Relaxed crystal structures

Ge2Si (C2/m), relaxed in r2SCAN:
{"group": "C2/m", "cell": {"a": 13.104, "b": 3.952, "c": 5.588, "beta": 115.27}, "sites": [["Ge", "4i", 0.0828, 0, 0.4506], ["Ge", "4i", 0.2521, 0, 0.8736], ["Si", "4i", 0.4191, 0, 0.7973]]}

Ge2Si (P-3m1), relaxed in r2SCAN:
{"group": "P-3m1", "cell": {"a": 3.953, "c": 9.686}, "sites": [["Si", "2d", "1/3", "2/3", 0.0382], ["Ge", "2d", "1/3", "2/3", 0.2866], ["Ge", "2c", 0, 0, 0.3736]]}

Ge2Si (Imma), relaxed in r2SCAN:
{"group": "Imma", "cell": {"a": 3.955, "b": 3.954, "c": 218.355}, "sites": [["Si", "4e", 0, 0.25, 0.0031], ["Si", "4e", 0.5, 0.25, 0.0092], ["Si", "4e", 0.5, 0.75, 0.0153], ["Si", "4e", 0, 0.75, 0.0214], ["Si", "4e", 0, 0.25, 0.0275], ["Si", "4e", 0.5, 0.25, 0.0336], ["Si", "4e", 0.5, 0.75, 0.0397], ["Si", "4e", 0, 0.75, 0.0458], ["Si", "4e", 0, 0.25, 0.0519], ["Si", "4e", 0.5, 0.25, 0.058], ["Si", "4e", 0.5, 0.75, 0.0641], ["Si", "4e", 0, 0.75, 0.0702], ["Si", "4e", 0, 0.25, 0.0763], ["Ge", "4e", 0.5, 0.25, 0.0826], ["Ge", "4e", 0.5, 0.75, 0.0892], ["Ge", "4e", 0, 0.75, 0.0958], ["Ge", "4e", 0, 0.25, 0.1023], ["Ge", "4e", 0.5, 0.25, 0.1089], ["Ge", "4e", 0.5, 0.75, 0.1154], ["Ge", "4e", 0, 0.75, 0.122], ["Ge", "4e", 0, 0.25, 0.1286], ["Ge", "4e", 0.5, 0.25, 0.1351], ["Ge", "4e", 0.5, 0.75, 0.1417], ["Ge", "4e", 0, 0.75, 0.1483], ["Ge", "4e", 0, 0.25, 0.1548], ["Ge", "4e", 0.5, 0.25, 0.1614], ["Ge", "4e", 0.5, 0.75, 0.168], ["Ge", "4e", 0, 0.75, 0.1745], ["Ge", "4e", 0, 0.25, 0.1811], ["Ge", "4e", 0.5, 0.25, 0.1876], ["Ge", "4e", 0.5, 0.75, 0.1942], ["Ge", "4e", 0, 0.75, 0.2008], ["Ge", "4e", 0, 0.25, 0.2073], ["Ge", "4e", 0.5, 0.25, 0.2139], ["Ge", "4e", 0.5, 0.75, 0.2205], ["Ge", "4e", 0, 0.75, 0.227], ["Ge", "4e", 0, 0.25, 0.2336], ["Ge", "4e", 0.5, 0.25, 0.2402], ["Ge", "4e", 0.5, 0.75, 0.2467]]}

Ge2Si (C2), relaxed in r2SCAN:
{"group": "C2", "cell": {"a": 12.497, "b": 5.59, "c": 7.905, "beta": 108.42}, "sites": [["Si", "4c", 0.3305, 0, 0.1606], ["Si", "4c", 0.1687, 0.7516, 0.0803], ["Ge", "2a", 0, -0.0085, 0], ["Ge", "4c", -0.0025, 0.2543, 0.2457], ["Ge", "4c", 0.1667, 0.5053, 0.3286], ["Ge", "4c", 0.3325, 0.2463, 0.4122], ["Ge", "2b", 0, 0.0028, 0.5]]}

Ge12Si5 (Fd-3m), no spin, relaxed in r2SCAN:
{"group": "Fd-3m", "origin": 2, "cell": {"a": 15.084}, "sites": [["Si", "8a", 0.125, 0.125, 0.125], ["Si", "32e", 0.2153, 0.2153, 0.2153], ["Ge", "96g", 0.1828, 0.1828, 0.3681]]}

Ge2Si (P-1), relaxed in r2SCAN:
{"group": "P-1", "cell": {"a": 5.59, "b": 6.844, "c": 7.909, "alpha": 106.78, "beta": 90.01, "gamma": 65.87}, "sites": [["Si", "2i", 0.0334, 0.1665, 0.0404], ["Si", "2i", 0.6282, 0.495, 0.1191], ["Ge", "2i", 0.7103, 0.8274, 0.2009], ["Ge", "2i", 0.2875, 0.1659, 0.2857], ["Ge", "2i", 0.38, 0.499, 0.37], ["Ge", "2i", 0.9567, 0.8326, 0.457]]}

Ge2Si (P-1), relaxed in r2SCAN:
{"group": "P-1", "cell": {"a": 5.589, "b": 6.845, "c": 11.865, "alpha": 84.47, "beta": 103.63, "gamma": 65.92}, "sites": [["Si", "2i", 0.0623, 0.1406, 0.0252], ["Si", "2i", 0.7101, 0.4192, 0.0785], ["Si", "2i", 0.8435, 0.6939, 0.1324], ["Ge", "2i", 0.4842, 0.9721, 0.1874], ["Ge", "2i", 0.6255, 0.2535, 0.2438], ["Ge", "2i", 0.2548, 0.53, 0.2994], ["Ge", "2i", 0.4016, 0.806, 0.3576], ["Ge", "2i", 0.04, 0.0842, 0.4152], ["Ge", "2i", 0.1826, 0.3618, 0.4718]]}

GeSi (F-43m), no spin, relaxed in r2SCAN:
{"group": "F-43m", "cell": {"a": 5.545}, "sites": [["Si", "4a", 0, 0, 0], ["Ge", "4c", 0.25, 0.25, 0.25]]}
